Relaxed structures from a DFT study of these cases:
- solid GeF4; molecular crystal, 1 formula unit per primitive cell
- gaseous GeF4; 1 formula unit per primitive cell

They can include metastable forms, forms that only their symmetry keeps from distorting, and reference structures, such as a clean host or a free molecule. Many lattices were held, and may come from another functional.

The crystal (GeF4), relaxed in rev-vdW-DF2 with the lattice free:
{"group": "I-43m", "cell": {"a": 5.484}, "sites": [["F", "8c", 0.1805, 0.1805, 0.1805], ["Ge", "2a", 0, 0, 0]]}
